Relaxed surfaces of Y2SiSe (Cmcm)

Miller indices refer to the conventional cell with roughly a = 4.1 Å, b = 22.3 Å, c = 4.0 Å. A slab's termination, or an adsorbate's site, needn't be the most stable one. Unless it was free, the lattice is the bulk crystal's, which may come from another functional.

A (010) slab (2 Se, 2 Si and 4 Y atoms), relaxed in r2SCAN+rVV10:
8
Lattice="3.9577 0 0 0 4.1311 0 0 0 23.8652" pbc="T T F"
Se 0.989 0 7.57
Y 2.968 2.066 8.186
Y 0.989 0 10.493
Si 2.968 2.066 11.073
Si 0.989 2.066 12.793
Y 2.968 0 13.372
Y 0.989 2.066 15.679
Se 2.968 0 16.296
